Relaxed structures from a DFT study of the reaction CH3* → CH3(g) (desorption of a radical) at a surface C atom on otherwise H-covered diamond(111)

They can include metastable forms and reference structures, such as a clean host or a free molecule. Learned potentials proposed many of the starting structures, and made any amorphous part.

A slab (C97H34), relaxed in r2SCAN+rVV10 with the first 48 atoms held:
131
Lattice="10.0618 0 0 -5.0309 8.7138 0 0 0 20" pbc="T T F"
H 1.258 0.726 6
H 3.773 0.726 6
H 6.289 0.726 6
H 8.804 0.726 6
H 0 2.905 6
H 2.515 2.905 6
H 5.031 2.905 6
H 7.546 2.905 6
H -1.258 5.083 6
H 1.258 5.083 6
H 3.773 5.083 6
H 6.289 5.083 6
H -2.515 7.261 6
H 0 7.261 6
H 2.515 7.261 6
H 5.031 7.261 6
C 1.258 0.726 7.08
C 3.773 0.726 7.08
C 6.289 0.726 7.08
C 8.804 0.726 7.08
C 0 2.905 7.08
C 2.515 2.905 7.08
C 5.031 2.905 7.08
C 7.546 2.905 7.08
C -1.258 5.083 7.08
C 1.258 5.083 7.08
C 3.773 5.083 7.08
C 6.289 5.083 7.08
C -2.515 7.261 7.08
C 0 7.261 7.08
C 2.515 7.261 7.08
C 5.031 7.261 7.08
C 0 0 7.593
C 2.515 0 7.593
C 5.031 0 7.593
C 7.546 0 7.593
C -1.258 2.179 7.593
C 1.258 2.179 7.593
C 3.773 2.179 7.593
C 6.289 2.179 7.593
C -2.515 4.357 7.593
C 0 4.357 7.593
C 2.515 4.357 7.593
C 5.031 4.357 7.593
C -3.773 6.535 7.593
C -1.258 6.535 7.593
C 1.258 6.535 7.593
C 3.773 6.535 7.593
C 0 0 9.133
C 2.515 0.001 9.135
C 5.031 0 9.132
C 7.546 0 9.133
C -1.258 2.178 9.133
C 1.259 2.179 9.139
C 3.772 2.179 9.139
C 6.288 2.179 9.132
C -2.516 4.357 9.13
C 0.002 4.356 9.136
C 2.516 4.356 9.139
C 5.029 4.356 9.135
C -3.773 6.535 9.13
C -1.258 6.535 9.13
C 1.258 6.535 9.132
C 3.773 6.535 9.133
C 0 1.452 9.647
C 5.031 1.452 9.646
C 7.546 1.452 9.645
C -1.258 3.631 9.642
C 6.29 3.631 9.643
C -2.516 5.809 9.642
C -0.001 5.81 9.643
C 2.515 5.809 9.647
C 5.032 5.81 9.642
C -3.773 7.986 9.642
C -1.258 7.987 9.642
C 1.258 7.988 9.644
C 3.773 7.987 9.645
C 2.515 1.456 9.657
C 1.261 3.629 9.657
C 3.77 3.629 9.657
C -0.002 1.451 11.193
C 2.516 1.45 11.215
C 5.033 1.451 11.193
C 7.546 1.453 11.192
C -1.261 3.632 11.184
C 1.256 3.632 11.215
C 3.774 3.632 11.215
C 6.291 3.632 11.185
C -2.516 5.809 11.189
C -0.002 5.811 11.185
C 2.515 5.812 11.193
C 5.033 5.811 11.185
C -3.773 7.984 11.185
C -1.257 7.984 11.184
C 1.258 7.988 11.192
C 3.773 7.988 11.192
C 1.253 0.716 11.681
C 3.778 0.715 11.68
C 6.29 0.726 11.679
C 8.804 0.726 11.679
C -0.011 2.906 11.68
C 5.041 2.905 11.682
C 7.546 2.907 11.675
C -1.258 5.083 11.674
C 1.252 5.092 11.681
C 3.78 5.093 11.68
C 6.289 5.084 11.674
C -2.515 7.26 11.674
C -0.001 7.26 11.674
C 2.515 7.263 11.679
C 5.033 7.26 11.675
C 2.516 2.905 11.754
H 1.236 0.678 12.781
H 3.797 0.674 12.779
H 6.29 0.726 12.784
H 8.804 0.726 12.784
H -0.056 2.91 12.779
H 5.083 2.909 12.781
H 7.546 2.911 12.78
H -1.257 5.081 12.779
H 1.228 5.127 12.78
H 3.805 5.131 12.779
H 6.287 5.083 12.779
H -2.515 7.263 12.779
H -0.005 7.259 12.78
H 2.514 7.264 12.785
H 5.036 7.258 12.78
C 2.515 2.904 13.299
H 1.62 2.444 13.708
H 3.361 2.36 13.709
H 2.564 3.91 13.708
